Relaxed structures from a DFT study of these cases:
- a 2-atom Ir cluster on bare WC(0001), ending in W
- a single Ir adatom on bare WC(0001), ending in W
- a 3-atom Ir cluster on bare WC(0001), ending in W
- a 4-atom Ir cluster on bare WC(0001), ending in W
- a 5-atom Ir cluster on bare WC(0001), ending in W
- a 6-atom Ir cluster on bare WC(0001), ending in W

They can include metastable forms and reference structures, such as a clean host or a free molecule. Learned potentials proposed many of the starting structures, and made any amorphous part.

A slab (C36Ir5W48), relaxed in r2SCAN+rVV10 with the first 36 atoms held:
89
Lattice="10.0706 0 0 -5.0353 8.7213 0 0 0 27" pbc="T T F"
W 0 0 2
W 5.035 0 2
W 2.518 1.454 2
W 7.553 1.454 2
W 0 2.907 2
W 5.035 2.907 2
W -2.518 4.361 2
W 2.518 4.361 2
W 0 5.814 2
W 5.035 5.814 2
W -2.518 7.268 2
W 2.518 7.268 2
C 1.678 0 3.416
C 6.714 0 3.416
C -0.839 1.454 3.416
C 4.196 1.454 3.416
C 1.678 2.907 3.416
C 6.714 2.907 3.416
C -0.839 4.361 3.416
C 4.196 4.361 3.416
C -3.357 5.814 3.416
C 1.678 5.814 3.416
C -0.839 7.268 3.416
C 4.196 7.268 3.416
W 0 0 4.833
W 5.035 0 4.833
W 2.518 1.454 4.833
W 7.553 1.454 4.833
W 0 2.907 4.833
W 5.035 2.907 4.833
W -2.518 4.361 4.833
W 2.518 4.361 4.833
W 0 5.814 4.833
W 5.035 5.814 4.833
W -2.518 7.268 4.833
W 2.518 7.268 4.833
C 1.677 0.001 6.246
C 1.676 2.908 6.247
C 1.678 5.816 6.246
C -0.839 7.27 6.246
C 6.717 0.006 6.258
C 4.196 1.454 6.25
C 9.225 1.454 6.258
C 6.716 2.902 6.259
C -0.839 4.361 6.25
C 4.198 4.361 6.251
C 6.713 5.812 6.251
C 4.197 7.266 6.256
W 5.035 0.005 7.668
W 10.067 0 7.671
W 2.517 1.453 7.659
W 7.553 1.454 7.705
W -0.004 2.91 7.669
W 5.036 2.904 7.672
W -2.514 4.359 7.672
W 2.518 4.361 7.658
W 0.001 5.814 7.659
W 5.039 5.809 7.675
W -2.517 7.269 7.658
W 2.519 7.27 7.672
C 1.695 0.002 9.066
C 6.714 0.013 9.138
C 4.179 1.449 9.069
C 9.217 1.459 9.139
C 1.685 2.914 9.077
C 6.72 2.896 9.143
C -0.827 4.372 9.07
C 4.194 4.36 9.087
C -3.355 5.817 9.086
C 1.668 5.8 9.066
C 4.205 7.249 9.094
C -0.848 7.265 9.078
W 2.505 4.348 10.432
W -2.501 7.27 10.432
W 2.507 1.463 10.459
W 4.947 2.91 10.474
W 0.047 2.954 10.481
W -2.477 4.442 10.476
W -0.003 5.827 10.456
W 5.042 5.805 10.55
W 2.504 7.191 10.475
W -4.963 8.694 10.475
W -0.063 8.708 10.479
W 7.536 1.484 10.608
Ir 6.402 3.446 12.349
Ir -0.414 1.457 12.379
Ir 4.177 7.289 12.363
Ir 1.471 8.372 12.378
Ir 7.499 1.569 13.476

A slab (C36Ir5W48), relaxed in r2SCAN+rVV10 with the first 36 atoms held:
89
Lattice="10.0706 0 0 -5.0353 8.7213 0 0 0 27" pbc="T T F"
W 0 0 2
W 5.035 0 2
W 2.518 1.454 2
W 7.553 1.454 2
W 0 2.907 2
W 5.035 2.907 2
W -2.518 4.361 2
W 2.518 4.361 2
W 0 5.814 2
W 5.035 5.814 2
W -2.518 7.268 2
W 2.518 7.268 2
C 1.678 0 3.416
C 6.714 0 3.416
C -0.839 1.454 3.416
C 4.196 1.454 3.416
C 1.678 2.907 3.416
C 6.714 2.907 3.416
C -0.839 4.361 3.416
C 4.196 4.361 3.416
C -3.357 5.814 3.416
C 1.678 5.814 3.416
C -0.839 7.268 3.416
C 4.196 7.268 3.416
W 0 0 4.833
W 5.035 0 4.833
W 2.518 1.454 4.833
W 7.553 1.454 4.833
W 0 2.907 4.833
W 5.035 2.907 4.833
W -2.518 4.361 4.833
W 2.518 4.361 4.833
W 0 5.814 4.833
W 5.035 5.814 4.833
W -2.518 7.268 4.833
W 2.518 7.268 4.833
C 1.678 2.906 6.246
C 6.713 2.909 6.246
C 1.679 5.816 6.246
C 6.711 5.816 6.249
C 4.198 7.268 6.249
C -3.359 8.72 6.249
C 1.679 8.72 6.246
C -0.838 1.454 6.252
C 4.195 1.452 6.252
C -0.841 4.362 6.251
C 4.197 4.361 6.252
C -0.841 7.268 6.253
W 2.516 1.452 7.674
W 7.557 1.454 7.664
W 0.002 2.91 7.664
W 5.037 2.904 7.664
W -2.519 4.362 7.674
W 2.522 4.361 7.664
W 0.001 5.819 7.666
W 5.035 5.816 7.667
W -2.521 7.268 7.676
W 2.526 7.268 7.668
W 0.001 8.716 7.666
W 5.035 8.72 7.667
C 4.204 1.443 9.102
C -0.831 1.453 9.102
C 1.696 2.904 9.064
C 6.732 2.911 9.064
C -0.831 4.37 9.102
C 4.204 4.36 9.101
C 1.703 5.823 9.07
C 6.711 5.817 9.08
C -0.831 7.266 9.104
C 4.206 7.268 9.099
C -3.359 8.719 9.081
C 1.703 8.713 9.07
W 0.002 0.015 10.493
W 2.476 1.437 10.502
W 7.535 1.445 10.478
W 0.046 2.937 10.476
W 5.08 2.88 10.476
W 2.501 4.369 10.478
W 7.512 4.378 10.502
W 0.059 5.827 10.488
W 5.039 5.802 10.493
W -2.572 7.266 10.513
W 2.535 7.268 10.459
W 0.059 8.711 10.488
Ir 9.131 1.598 12.341
Ir 4.096 4.218 12.341
Ir 4.115 1.398 12.361
Ir -0.92 4.417 12.362
Ir -0.98 7.265 12.355

A slab (C36Ir5W48, net moment 1.4 μB), relaxed in r2SCAN+rVV10 with the first 36 atoms held:
89
Lattice="10.0706 0 0 -5.0353 8.7213 0 0 0 27" pbc="T T F"
W 0 0 2
W 5.035 0 2
W 2.518 1.454 2
W 7.553 1.454 2
W 0 2.907 2
W 5.035 2.907 2
W -2.518 4.361 2
W 2.518 4.361 2
W 0 5.814 2
W 5.035 5.814 2
W -2.518 7.268 2
W 2.518 7.268 2
C 1.678 0 3.416
C 6.714 0 3.416
C -0.839 1.454 3.416
C 4.196 1.454 3.416
C 1.678 2.907 3.416
C 6.714 2.907 3.416
C -0.839 4.361 3.416
C 4.196 4.361 3.416
C -3.357 5.814 3.416
C 1.678 5.814 3.416
C -0.839 7.268 3.416
C 4.196 7.268 3.416
W 0 0 4.833
W 5.035 0 4.833
W 2.518 1.454 4.833
W 7.553 1.454 4.833
W 0 2.907 4.833
W 5.035 2.907 4.833
W -2.518 4.361 4.833
W 2.518 4.361 4.833
W 0 5.814 4.833
W 5.035 5.814 4.833
W -2.518 7.268 4.833
W 2.518 7.268 4.833
C 4.198 1.45 6.248
C 1.68 2.907 6.245
C 6.713 2.908 6.245
C 4.198 4.363 6.246
C 1.677 5.816 6.249
C 6.71 5.817 6.25
C -3.357 8.72 6.248
C 6.713 0 6.255
C -0.84 1.453 6.251
C -0.839 4.362 6.253
C -0.839 7.267 6.251
C 4.194 7.269 6.255
W 0.002 0.002 7.673
W 2.527 1.451 7.658
W 7.552 1.457 7.674
W 0.003 2.907 7.664
W 5.032 2.91 7.659
W 2.518 4.358 7.661
W 7.545 4.369 7.666
W -0.002 5.809 7.676
W 5.035 5.819 7.67
W -2.513 7.267 7.672
W 2.515 7.266 7.678
W -0.001 8.715 7.674
C 6.702 -0.001 9.114
C 4.201 1.45 9.088
C -0.828 1.464 9.091
C 1.703 2.904 9.071
C 6.692 2.925 9.055
C -0.847 4.362 9.104
C 4.194 4.356 9.086
C -3.364 5.827 9.087
C 1.669 5.788 9.076
C -0.842 7.248 9.108
C 4.2 7.264 9.111
C -3.327 8.718 9.076
W 2.549 1.463 10.438
W 5.019 2.915 10.443
W 2.546 4.343 10.442
W 0.088 0.028 10.491
W 7.493 1.523 10.481
W 0.052 2.893 10.481
W 7.506 4.37 10.494
W -0.005 5.778 10.51
W 5.017 5.827 10.498
W 2.47 7.201 10.495
W -2.521 7.271 10.471
W -0.014 8.707 10.5
Ir 6.88 0.052 12.411
Ir 9.149 1.443 12.443
Ir -1.014 4.186 12.355
Ir 4.118 7.482 12.406
Ir 8.41 0.046 14.447

A slab (C36Ir5W48), relaxed in RPBE with the first 36 atoms held:
89
Lattice="10.0706 0 0 -5.0353 8.7213 0 0 0 27" pbc="T T F"
W 0 0 2
W 5.035 0 2
W 2.518 1.454 2
W 7.553 1.454 2
W 0 2.907 2
W 5.035 2.907 2
W -2.518 4.361 2
W 2.518 4.361 2
W 0 5.814 2
W 5.035 5.814 2
W -2.518 7.268 2
W 2.518 7.268 2
C 1.678 0 3.416
C 6.714 0 3.416
C -0.839 1.454 3.416
C 4.196 1.454 3.416
C 1.678 2.907 3.416
C 6.714 2.907 3.416
C -0.839 4.361 3.416
C 4.196 4.361 3.416
C -3.357 5.814 3.416
C 1.678 5.814 3.416
C -0.839 7.268 3.416
C 4.196 7.268 3.416
W 0 0 4.833
W 5.035 0 4.833
W 2.518 1.454 4.833
W 7.553 1.454 4.833
W 0 2.907 4.833
W 5.035 2.907 4.833
W -2.518 4.361 4.833
W 2.518 4.361 4.833
W 0 5.814 4.833
W 5.035 5.814 4.833
W -2.518 7.268 4.833
W 2.518 7.268 4.833
C -0.839 1.454 6.271
C 4.195 1.452 6.271
C 1.678 2.906 6.265
C 6.713 2.908 6.265
C -0.84 4.362 6.27
C 4.197 4.36 6.271
C 1.678 5.816 6.265
C 6.711 5.816 6.267
C -0.84 7.268 6.272
C 4.198 7.268 6.267
C -3.359 8.72 6.267
C 1.678 8.72 6.265
W 2.516 1.453 7.708
W 7.556 1.454 7.699
W 0.002 2.91 7.701
W 5.037 2.905 7.701
W -2.519 4.362 7.708
W 2.521 4.361 7.7
W 0.001 5.819 7.702
W 5.036 5.816 7.7
W -2.521 7.268 7.71
W 2.524 7.268 7.7
W -5.035 8.72 7.7
W 0.001 8.717 7.702
C 1.695 2.904 9.119
C 6.731 2.911 9.119
C -3.357 5.816 9.132
C 1.701 5.822 9.124
C 4.206 7.268 9.146
C -3.357 8.72 9.132
C 1.701 8.713 9.124
C 4.202 1.446 9.155
C -0.832 1.452 9.154
C -0.833 4.369 9.155
C 4.203 4.362 9.154
C -0.832 7.268 9.156
W 7.539 1.444 10.547
W 0.042 2.93 10.548
W 5.077 2.885 10.548
W 2.504 4.37 10.547
W 2.535 7.268 10.522
W 0.006 0.007 10.554
W 2.483 1.438 10.569
W 7.519 4.376 10.569
W 0.054 5.824 10.558
W 5.041 5.808 10.554
W -2.564 7.267 10.58
W 0.055 8.712 10.557
Ir 4.116 1.403 12.474
Ir 9.137 1.566 12.451
Ir 4.102 4.249 12.451
Ir -0.918 4.411 12.474
Ir -0.976 7.267 12.468

A slab (C36Ir5W48), relaxed in PBEsol with the first 36 atoms held:
89
Lattice="10.0706 0 0 -5.0353 8.7213 0 0 0 27" pbc="T T F"
W 0 0 2
W 5.035 0 2
W 2.518 1.454 2
W 7.553 1.454 2
W 0 2.907 2
W 5.035 2.907 2
W -2.518 4.361 2
W 2.518 4.361 2
W 0 5.814 2
W 5.035 5.814 2
W -2.518 7.268 2
W 2.518 7.268 2
C 1.678 0 3.416
C 6.714 0 3.416
C -0.839 1.454 3.416
C 4.196 1.454 3.416
C 1.678 2.907 3.416
C 6.714 2.907 3.416
C -0.839 4.361 3.416
C 4.196 4.361 3.416
C -3.357 5.814 3.416
C 1.678 5.814 3.416
C -0.839 7.268 3.416
C 4.196 7.268 3.416
W 0 0 4.833
W 5.035 0 4.833
W 2.518 1.454 4.833
W 7.553 1.454 4.833
W 0 2.907 4.833
W 5.035 2.907 4.833
W -2.518 4.361 4.833
W 2.518 4.361 4.833
W 0 5.814 4.833
W 5.035 5.814 4.833
W -2.518 7.268 4.833
W 2.518 7.268 4.833
C -0.839 1.453 6.247
C 4.194 1.452 6.246
C 1.679 2.907 6.241
C 6.714 2.907 6.241
C -0.841 4.362 6.246
C 4.196 4.361 6.247
C 1.679 5.816 6.241
C 6.711 5.816 6.244
C -0.841 7.268 6.248
C 4.198 7.268 6.244
C -3.359 8.72 6.244
C 1.679 8.72 6.241
W 2.516 1.452 7.664
W 7.557 1.453 7.657
W 0.003 2.909 7.654
W 5.038 2.905 7.654
W 2.521 4.361 7.657
W 7.551 4.362 7.664
W 0.002 5.819 7.656
W 5.035 5.817 7.659
W -2.522 7.268 7.667
W 2.525 7.268 7.66
W 0.002 8.717 7.656
W 5.035 8.719 7.659
C 4.203 1.443 9.086
C -0.831 1.453 9.088
C 1.697 2.904 9.054
C 6.732 2.91 9.055
C -0.833 4.371 9.086
C 4.205 4.36 9.089
C 1.702 5.823 9.061
C 6.711 5.816 9.07
C -0.831 7.268 9.088
C 4.206 7.268 9.089
C -3.36 8.72 9.07
C 1.702 8.712 9.061
W 2.535 7.268 10.443
W 0.002 0.014 10.476
W 2.479 1.437 10.484
W 7.538 1.444 10.462
W 0.044 2.938 10.456
W 5.079 2.877 10.456
W 2.503 4.37 10.462
W 7.514 4.378 10.483
W 0.055 5.826 10.468
W 5.038 5.801 10.476
W -2.568 7.267 10.493
W 0.055 8.711 10.469
Ir 4.118 1.396 12.34
Ir 9.139 1.603 12.318
Ir 4.104 4.212 12.318
Ir -0.917 4.419 12.34
Ir -0.972 7.267 12.334

A slab (C36Ir5W48), relaxed in RPBE with the first 36 atoms held:
89
Lattice="10.0706 0 0 -5.0353 8.7213 0 0 0 27" pbc="T T F"
W 0 0 2
W 5.035 0 2
W 2.518 1.454 2
W 7.553 1.454 2
W 0 2.907 2
W 5.035 2.907 2
W -2.518 4.361 2
W 2.518 4.361 2
W 0 5.814 2
W 5.035 5.814 2
W -2.518 7.268 2
W 2.518 7.268 2
C 1.678 0 3.416
C 6.714 0 3.416
C -0.839 1.454 3.416
C 4.196 1.454 3.416
C 1.678 2.907 3.416
C 6.714 2.907 3.416
C -0.839 4.361 3.416
C 4.196 4.361 3.416
C -3.357 5.814 3.416
C 1.678 5.814 3.416
C -0.839 7.268 3.416
C 4.196 7.268 3.416
W 0 0 4.833
W 5.035 0 4.833
W 2.518 1.454 4.833
W 7.553 1.454 4.833
W 0 2.907 4.833
W 5.035 2.907 4.833
W -2.518 4.361 4.833
W 2.518 4.361 4.833
W 0 5.814 4.833
W 5.035 5.814 4.833
W -2.518 7.268 4.833
W 2.518 7.268 4.833
C 6.713 0 6.273
C 4.198 1.45 6.267
C -0.839 1.454 6.269
C 1.679 2.907 6.264
C 6.714 2.908 6.264
C -0.839 4.362 6.271
C 4.197 4.362 6.265
C -3.359 5.817 6.268
C 1.677 5.816 6.268
C -0.839 7.267 6.27
C 4.194 7.269 6.273
C -3.357 8.72 6.267
W 0.002 0.001 7.707
W 2.525 1.451 7.694
W 7.552 1.456 7.709
W 0.002 2.908 7.701
W 5.033 2.909 7.693
W 2.517 4.358 7.696
W 7.547 4.368 7.702
W -0.002 5.811 7.71
W 5.036 5.818 7.704
W -2.513 7.268 7.706
W 2.515 7.265 7.712
W -0.002 8.716 7.708
C -0.828 1.464 9.142
C 4.198 1.45 9.139
C 1.699 2.903 9.127
C 6.697 2.921 9.113
C 4.194 4.355 9.137
C -3.363 5.826 9.138
C 1.67 5.793 9.131
C -3.333 8.717 9.13
C 6.704 0 9.165
C -0.846 4.365 9.16
C -0.841 7.252 9.159
C 4.201 7.262 9.159
W 2.546 1.461 10.504
W 5.02 2.914 10.507
W 2.545 4.342 10.507
W -2.523 7.271 10.535
W 0.074 0.021 10.558
W 7.504 1.512 10.551
W 0.045 2.895 10.555
W 7.513 4.372 10.564
W -0.003 5.787 10.576
W 5.021 5.822 10.561
W 2.481 7.21 10.562
W -0.013 8.71 10.57
Ir 6.85 0.048 12.516
Ir -1.009 4.211 12.465
Ir 4.124 7.458 12.519
Ir 9.161 1.429 12.555
Ir 8.381 0.021 14.587

A slab (C36Ir5W48), relaxed in PBEsol with the first 36 atoms held:
89
Lattice="10.0706 0 0 -5.0353 8.7213 0 0 0 27" pbc="T T F"
W 0 0 2
W 5.035 0 2
W 2.518 1.454 2
W 7.553 1.454 2
W 0 2.907 2
W 5.035 2.907 2
W -2.518 4.361 2
W 2.518 4.361 2
W 0 5.814 2
W 5.035 5.814 2
W -2.518 7.268 2
W 2.518 7.268 2
C 1.678 0 3.416
C 6.714 0 3.416
C -0.839 1.454 3.416
C 4.196 1.454 3.416
C 1.678 2.907 3.416
C 6.714 2.907 3.416
C -0.839 4.361 3.416
C 4.196 4.361 3.416
C -3.357 5.814 3.416
C 1.678 5.814 3.416
C -0.839 7.268 3.416
C 4.196 7.268 3.416
W 0 0 4.833
W 5.035 0 4.833
W 2.518 1.454 4.833
W 7.553 1.454 4.833
W 0 2.907 4.833
W 5.035 2.907 4.833
W -2.518 4.361 4.833
W 2.518 4.361 4.833
W 0 5.814 4.833
W 5.035 5.814 4.833
W -2.518 7.268 4.833
W 2.518 7.268 4.833
C 6.712 -0.001 6.249
C 4.198 1.45 6.244
C -0.839 1.454 6.244
C 1.68 2.907 6.24
C 6.713 2.909 6.24
C -0.84 4.363 6.247
C 4.197 4.363 6.241
C -3.359 5.817 6.245
C 1.676 5.815 6.244
C -0.839 7.267 6.246
C 4.194 7.268 6.249
C -3.356 8.72 6.243
W 0.003 0.001 7.661
W 2.528 1.45 7.651
W 7.552 1.457 7.662
W 0.004 2.908 7.655
W 5.032 2.91 7.652
W 2.517 4.357 7.654
W 7.545 4.37 7.659
W -0.002 5.81 7.668
W 5.035 5.818 7.661
W -2.512 7.267 7.664
W 2.514 7.264 7.667
W -0.002 8.716 7.666
C 6.693 2.926 9.046
C 6.702 -0.001 9.096
C 4.2 1.45 9.078
C -0.828 1.464 9.071
C 1.703 2.902 9.063
C -0.846 4.364 9.092
C 4.194 4.357 9.076
C -3.365 5.829 9.075
C 1.667 5.788 9.068
C -0.84 7.25 9.1
C 4.2 7.262 9.09
C -3.327 8.717 9.066
W 2.549 1.461 10.422
W 5.019 2.916 10.426
W 2.544 4.341 10.426
W 0.079 0.024 10.465
W 7.499 1.518 10.456
W 0.049 2.888 10.462
W 7.508 4.373 10.476
W -0.007 5.779 10.493
W 5.016 5.83 10.479
W 2.478 7.207 10.471
W -2.523 7.271 10.454
W -0.007 8.71 10.488
Ir -1.008 4.173 12.329
Ir 6.87 0.053 12.38
Ir 9.144 1.429 12.416
Ir 4.114 7.49 12.385
Ir 8.382 0.042 14.413

A slab (C36Ir6W48, net moment 1.6 μB), relaxed in r2SCAN+rVV10 with the first 36 atoms held:
90
Lattice="10.0706 0 0 -5.0353 8.7213 0 0 0 27" pbc="T T F"
W 0 0 2
W 5.035 0 2
W 2.518 1.454 2
W 7.553 1.454 2
W 0 2.907 2
W 5.035 2.907 2
W -2.518 4.361 2
W 2.518 4.361 2
W 0 5.814 2
W 5.035 5.814 2
W -2.518 7.268 2
W 2.518 7.268 2
C 1.678 0 3.416
C 6.714 0 3.416
C -0.839 1.454 3.416
C 4.196 1.454 3.416
C 1.678 2.907 3.416
C 6.714 2.907 3.416
C -0.839 4.361 3.416
C 4.196 4.361 3.416
C -3.357 5.814 3.416
C 1.678 5.814 3.416
C -0.839 7.268 3.416
C 4.196 7.268 3.416
W 0 0 4.833
W 5.035 0 4.833
W 2.518 1.454 4.833
W 7.553 1.454 4.833
W 0 2.907 4.833
W 5.035 2.907 4.833
W -2.518 4.361 4.833
W 2.518 4.361 4.833
W 0 5.814 4.833
W 5.035 5.814 4.833
W -2.518 7.268 4.833
W 2.518 7.268 4.833
C 6.714 0.002 6.248
C 4.194 1.453 6.248
C 9.23 1.454 6.248
C 1.679 2.905 6.248
C -0.838 4.362 6.248
C -0.838 7.267 6.248
C 1.678 0 6.254
C 6.714 2.907 6.254
C 4.195 4.359 6.252
C -3.355 5.814 6.252
C 1.679 5.814 6.254
C 4.195 7.269 6.252
W -0.003 0.005 7.67
W 5.035 0 7.662
W 2.514 1.448 7.667
W 7.55 1.459 7.667
W 0 2.907 7.662
W 5.032 2.902 7.67
W -2.512 4.36 7.67
W 2.514 4.356 7.67
W 0.006 5.814 7.667
W 5.035 5.814 7.676
W -2.512 7.268 7.67
W 2.514 7.273 7.67
C 1.681 0.004 9.103
C 6.699 0.018 9.078
C 4.188 1.432 9.078
C -0.848 1.476 9.078
C 1.663 2.889 9.078
C 6.716 2.903 9.103
C 4.188 4.347 9.089
C -0.816 4.357 9.078
C -3.341 5.814 9.089
C 1.674 5.814 9.103
C -0.816 7.272 9.078
C 4.188 7.281 9.089
W 5.035 0 10.447
W 0 2.907 10.447
W 10.024 0.055 10.498
W 2.504 1.43 10.483
W 7.539 1.477 10.485
W 4.989 2.853 10.499
W 2.494 4.293 10.499
W -2.448 4.374 10.499
W 0.027 5.814 10.485
W 5.035 5.815 10.467
W -2.447 7.255 10.498
W 2.494 7.335 10.498
Ir 6.574 3.15 12.409
Ir 4.219 4.401 12.431
Ir 1.958 5.814 12.408
Ir 6.669 5.815 12.431
Ir 4.219 7.229 12.431
Ir -3.496 8.481 12.407

A slab (C36Ir6W48), relaxed in r2SCAN+rVV10 with the first 36 atoms held:
90
Lattice="10.0706 0 0 -5.0353 8.7213 0 0 0 27" pbc="T T F"
W 0 0 2
W 5.035 0 2
W 2.518 1.454 2
W 7.553 1.454 2
W 0 2.907 2
W 5.035 2.907 2
W -2.518 4.361 2
W 2.518 4.361 2
W 0 5.814 2
W 5.035 5.814 2
W -2.518 7.268 2
W 2.518 7.268 2
C 1.678 0 3.416
C 6.714 0 3.416
C -0.839 1.454 3.416
C 4.196 1.454 3.416
C 1.678 2.907 3.416
C 6.714 2.907 3.416
C -0.839 4.361 3.416
C 4.196 4.361 3.416
C -3.357 5.814 3.416
C 1.678 5.814 3.416
C -0.839 7.268 3.416
C 4.196 7.268 3.416
W 0 0 4.833
W 5.035 0 4.833
W 2.518 1.454 4.833
W 7.553 1.454 4.833
W 0 2.907 4.833
W 5.035 2.907 4.833
W -2.518 4.361 4.833
W 2.518 4.361 4.833
W 0 5.814 4.833
W 5.035 5.814 4.833
W -2.518 7.268 4.833
W 2.518 7.268 4.833
C 1.679 2.905 6.25
C 6.714 2.906 6.247
C 4.194 4.363 6.245
C -3.358 5.817 6.245
C -0.838 7.267 6.25
C 1.678 0.001 6.25
C 6.715 0 6.253
C 4.193 1.45 6.252
C 9.231 1.453 6.253
C -0.835 4.362 6.252
C 1.678 5.815 6.25
C 4.194 7.271 6.251
W 2.52 1.451 7.675
W 7.552 1.455 7.675
W 0.007 2.903 7.673
W 5.029 2.909 7.659
W -2.516 4.367 7.659
W 2.515 4.361 7.666
W 0.002 5.811 7.675
W 5.03 5.823 7.657
W -2.516 7.271 7.666
W 2.518 7.265 7.673
W -5.033 8.72 7.673
W 0 8.713 7.673
C -0.83 1.442 9.104
C 4.182 1.438 9.095
C 1.695 2.901 9.088
C 6.698 2.935 9.064
C -0.819 4.365 9.095
C 4.179 4.381 9.066
C -3.365 5.839 9.066
C 1.68 5.801 9.097
C -0.842 7.25 9.089
C 4.198 7.264 9.084
C -3.345 8.713 9.097
C 1.684 8.707 9.104
W 5.033 5.819 10.436
W 2.536 1.432 10.512
W 7.531 1.492 10.483
W 0.048 2.88 10.492
W 4.992 2.963 10.459
W -2.543 4.426 10.459
W 2.521 4.366 10.456
W 0.009 5.788 10.511
W 2.526 7.224 10.509
W -2.525 7.268 10.456
W -5.001 8.692 10.508
W 0 8.667 10.493
Ir 6.784 0.032 12.404
Ir 9.168 1.409 12.404
Ir 4.46 1.457 12.407
Ir 6.571 3.155 12.409
Ir -0.973 4.133 12.408
Ir 7.429 1.666 14.188

A slab (C36Ir6W48), relaxed in RPBE with the first 36 atoms held:
90
Lattice="10.0706 0 0 -5.0353 8.7213 0 0 0 27" pbc="T T F"
W 0 0 2
W 5.035 0 2
W 2.518 1.454 2
W 7.553 1.454 2
W 0 2.907 2
W 5.035 2.907 2
W -2.518 4.361 2
W 2.518 4.361 2
W 0 5.814 2
W 5.035 5.814 2
W -2.518 7.268 2
W 2.518 7.268 2
C 1.678 0 3.416
C 6.714 0 3.416
C -0.839 1.454 3.416
C 4.196 1.454 3.416
C 1.678 2.907 3.416
C 6.714 2.907 3.416
C -0.839 4.361 3.416
C 4.196 4.361 3.416
C -3.357 5.814 3.416
C 1.678 5.814 3.416
C -0.839 7.268 3.416
C 4.196 7.268 3.416
W 0 0 4.833
W 5.035 0 4.833
W 2.518 1.454 4.833
W 7.553 1.454 4.833
W 0 2.907 4.833
W 5.035 2.907 4.833
W -2.518 4.361 4.833
W 2.518 4.361 4.833
W 0 5.814 4.833
W 5.035 5.814 4.833
W -2.518 7.268 4.833
W 2.518 7.268 4.833
C 1.678 0 6.272
C 6.715 0.001 6.266
C 4.195 1.454 6.266
C 9.23 1.453 6.266
C 1.679 2.906 6.266
C 6.714 2.907 6.272
C -0.839 4.362 6.266
C 4.196 4.36 6.27
C -3.356 5.814 6.27
C 1.679 5.814 6.272
C -0.839 7.267 6.266
C 4.196 7.269 6.27
W -0.002 0.004 7.706
W 5.035 0 7.696
W 2.515 1.449 7.701
W 7.55 1.458 7.701
W 0 2.907 7.696
W 5.033 2.903 7.706
W -2.513 4.361 7.706
W 2.515 4.357 7.706
W 0.005 5.814 7.701
W 5.035 5.814 7.715
W -2.513 7.268 7.706
W 2.515 7.272 7.706
C 6.701 0.015 9.129
C 4.189 1.436 9.129
C -0.846 1.472 9.129
C 1.666 2.892 9.129
C -0.82 4.357 9.129
C 4.191 4.351 9.144
C -3.346 5.814 9.144
C -0.82 7.271 9.129
C 4.19 7.277 9.144
C 1.682 0.006 9.154
C 6.717 2.901 9.154
C 1.672 5.814 9.154
W 5.035 0 10.508
W 2.508 1.437 10.55
W 7.543 1.47 10.549
W 0 2.907 10.508
W 0.019 5.814 10.55
W 10.03 0.052 10.57
W 4.995 2.856 10.57
W 2.493 4.3 10.57
W -2.453 4.37 10.57
W 5.035 5.814 10.552
W -2.453 7.259 10.57
W 2.493 7.329 10.57
Ir 6.594 3.114 12.514
Ir 4.207 4.38 12.546
Ir 1.917 5.814 12.514
Ir 6.692 5.814 12.546
Ir 4.207 7.249 12.546
Ir -3.476 8.514 12.514

A slab (C36Ir6W48), relaxed in PBEsol with the first 36 atoms held:
90
Lattice="10.0706 0 0 -5.0353 8.7213 0 0 0 27" pbc="T T F"
W 0 0 2
W 5.035 0 2
W 2.518 1.454 2
W 7.553 1.454 2
W 0 2.907 2
W 5.035 2.907 2
W -2.518 4.361 2
W 2.518 4.361 2
W 0 5.814 2
W 5.035 5.814 2
W -2.518 7.268 2
W 2.518 7.268 2
C 1.678 0 3.416
C 6.714 0 3.416
C -0.839 1.454 3.416
C 4.196 1.454 3.416
C 1.678 2.907 3.416
C 6.714 2.907 3.416
C -0.839 4.361 3.416
C 4.196 4.361 3.416
C -3.357 5.814 3.416
C 1.678 5.814 3.416
C -0.839 7.268 3.416
C 4.196 7.268 3.416
W 0 0 4.833
W 5.035 0 4.833
W 2.518 1.454 4.833
W 7.553 1.454 4.833
W 0 2.907 4.833
W 5.035 2.907 4.833
W -2.518 4.361 4.833
W 2.518 4.361 4.833
W 0 5.814 4.833
W 5.035 5.814 4.833
W -2.518 7.268 4.833
W 2.518 7.268 4.833
C 1.678 0 6.248
C 6.714 0.002 6.242
C 4.194 1.453 6.242
C 9.229 1.454 6.242
C 1.679 2.905 6.242
C 6.714 2.907 6.248
C -0.838 4.362 6.242
C 4.195 4.359 6.245
C -3.355 5.814 6.245
C 1.679 5.814 6.248
C -0.838 7.266 6.242
C 4.195 7.27 6.245
W -0.003 0.007 7.661
W 5.035 0 7.654
W 2.514 1.447 7.659
W 7.549 1.46 7.659
W 0 2.907 7.654
W 5.032 2.901 7.661
W -2.511 4.36 7.661
W 2.514 4.355 7.661
W 0.007 5.814 7.659
W 5.035 5.814 7.664
W -2.51 7.268 7.661
W 2.514 7.274 7.661
C 1.68 0.003 9.088
C 6.699 0.021 9.067
C 4.186 1.43 9.067
C -0.85 1.477 9.067
C 1.664 2.886 9.067
C 6.715 2.905 9.088
C 4.188 4.347 9.071
C -0.814 4.358 9.067
C -3.341 5.814 9.071
C 1.676 5.814 9.088
C -0.814 7.27 9.067
C 4.188 7.282 9.071
W 5.035 0 10.43
W 0 2.907 10.43
W 5.035 5.814 10.443
W 10.024 0.054 10.48
W 2.502 1.427 10.471
W 7.538 1.48 10.471
W 4.989 2.854 10.48
W 2.495 4.294 10.48
W -2.448 4.374 10.48
W 0.03 5.814 10.471
W -2.448 7.255 10.48
W 2.494 7.335 10.48
Ir 6.573 3.15 12.381
Ir 4.223 4.407 12.404
Ir 1.959 5.814 12.382
Ir 6.66 5.814 12.404
Ir 4.223 7.222 12.404
Ir -3.497 8.478 12.382
